Relaxed structures: Hg0.625Zn0.375S0.8125Te0.1875/Zn0.0625Cd0.9375S on Zn0.0625Cd0.9375S(110)

Each layer is strained to the substrate's lattice, and an alloy is one quasirandom cell.

Bulk Zn0.0625Cd0.9375S, strained in its (110) plane (Zn0.0625Cd0.9375S), relaxed in r2SCAN+rVV10:
{"group": "Pmm2", "cell": {"a": 8.245, "b": 8.248, "c": 11.664}, "sites": [["Cd", "1a", 0, 0, 0.5], ["Cd", "1b", 0, 0.5, 0.5008], ["Cd", "1b", 0, 0.5, 0.9988], ["Cd", "1c", 0.5, 0, 0.0013], ["Cd", "1c", 0.5, 0, 0.4992], ["Cd", "1d", 0.5, 0.5, 0.5], ["Cd", "1d", 0.5, 0.5, 0], ["Cd", "4i", 0.2463, 0.2477, 0.7535], ["Cd", "4i", 0.2477, 0.2463, 0.2465], ["S", "2e", 0.2353, 0, 0.1153], ["S", "2e", 0.2501, 0, 0.6253], ["S", "2f", 0.2492, 0.5, 0.6282], ["S", "2f", 0.2497, 0.5, 0.1246], ["S", "2g", 0, 0.2353, 0.8847], ["S", "2g", 0, 0.2501, 0.3747], ["S", "2h", 0.5, 0.2492, 0.3718], ["S", "2h", 0.5, 0.2497, 0.8754], ["Zn", "1a", 0, 0, 0.9999]]}

A superlattice of the two layers (30 Cd, 20 Hg, 58 S, 6 Te and 14 Zn atoms), relaxed in r2SCAN:
128
Lattice="8.2477 0 0 0 11.664 0 0 0 32.9074" pbc="T T T"
S 2.161 4.45 1.038
Te 6.249 10.161 0.974
Hg 0.108 0.288 1.081
Hg 0.018 5.868 1.135
Zn 3.979 5.89 1.111
S 2.091 10.285 1.116
Hg 4.135 0.228 1.22
Te 6.032 4.292 1.174
Hg 6.098 8.481 3.131
Hg 2.085 8.749 3.142
S 8.154 1.659 3.195
Hg 2.073 3.037 3.188
S 4.025 7.043 3.166
S 0.038 7.2 3.345
S 4.212 1.571 3.38
Zn 6.163 2.904 3.394
S 2.055 4.662 5.147
S 5.97 10.244 5.067
S 2.242 10.35 5.15
Hg 8.19 11.454 5.073
Zn 4.149 0.064 5.18
S 6.145 4.493 5.174
Zn 4.102 5.797 5.171
Zn 8.227 5.796 5.215
S 4.228 1.516 7.045
Zn 5.988 3.048 7.005
Hg 6.091 8.563 7.001
S 0.032 7.222 7.056
Te 8.167 1.626 7.15
Hg 2.228 3.104 7.154
S 4.034 7.07 7.179
Hg 2.075 8.806 7.2
Hg 8.24 5.863 9.245
Hg 4.209 0.247 9.308
Te 5.997 4.293 9.31
S 2.178 4.521 9.287
Zn 3.991 5.946 9.266
Te 6.283 10.114 9.286
S 2.156 10.268 9.305
Hg 0.179 0.224 9.517
S 4.027 7.038 11.342
Hg 2.084 8.729 11.344
Hg 2.106 3.106 11.416
S 4.215 1.584 11.511
S 8.173 1.732 11.515
S 0.042 7.17 11.502
Hg 6.097 8.47 11.482
Zn 6.157 2.936 11.573
Zn 4.161 0.107 13.33
Zn 4.123 5.801 13.34
S 5.992 10.292 13.327
S 2.24 10.392 13.309
S 6.158 4.477 13.382
S 2.067 4.652 13.448
Zn 8.225 5.793 13.38
Hg 8.213 11.539 13.37
S 4.283 1.521 15.219
S 4.125 7.219 15.22
S 8.232 7.234 15.23
Zn 6.039 3.108 15.298
Hg 2.053 8.765 15.304
Hg 2.171 2.941 15.358
Hg 6.176 8.77 15.387
Te 8.103 1.507 15.588
Cd 4.152 0.028 17.29
S 6.119 4.332 17.285
Cd 8.213 5.787 17.317
Cd 4.111 5.884 17.384
S 1.982 10.285 17.399
S 2.071 4.413 17.487
S 6.278 10.255 17.469
Zn 8.243 11.523 17.629
S 4.122 1.413 19.412
Cd 6.211 2.845 19.36
S 8.24 7.241 19.409
Cd 2.041 8.736 19.422
S 8.244 1.305 19.468
Cd 2.033 2.838 19.454
S 4.124 7.289 19.48
Cd 6.199 8.732 19.497
S 2.059 4.299 21.539
S 6.206 4.294 21.462
Cd 0.012 5.792 21.489
Cd 4.13 5.775 21.538
S 2.065 10.159 21.523
Cd 4.12 11.632 21.488
S 6.187 10.18 21.555
Cd 0.011 11.628 21.634
S 4.134 1.414 23.567
Cd 2.054 2.852 23.617
Cd 6.218 2.851 23.557
S 0.013 7.244 23.568
S 4.13 7.264 23.614
Cd 2.06 8.74 23.62
Cd 6.206 8.722 23.62
S 0.013 1.339 23.756
S 6.194 4.328 25.619
Cd 0.012 5.79 25.642
S 6.319 10.294 25.614
Cd 4.137 11.627 25.643
S 2.077 4.332 25.666
Cd 4.136 5.801 25.695
S 1.961 10.279 25.651
Zn 0.021 11.622 25.66
S 0.003 1.289 27.593
Cd 6.216 8.773 27.629
S 4.146 1.385 27.738
Cd 2.048 2.793 27.678
Cd 6.225 2.836 27.663
S 0.005 7.27 27.694
S 4.144 7.308 27.735
Cd 2.055 8.75 27.685
S 2.075 4.34 29.691
S 6.195 4.36 29.702
S 6.187 10.149 29.747
Cd 0.03 5.811 29.771
Cd 4.116 5.822 29.815
S 2.08 10.12 29.819
Cd 0.03 11.592 29.76
Cd 4.116 11.609 29.833
S 0.079 1.508 31.743
Cd 6.182 2.836 31.721
Cd 6.148 8.509 31.669
Cd 2.102 3.039 31.845
S 4.073 1.45 31.859
S 0.07 7.237 31.86
S 4.046 7.138 32.016
Cd 2.086 8.79 31.975
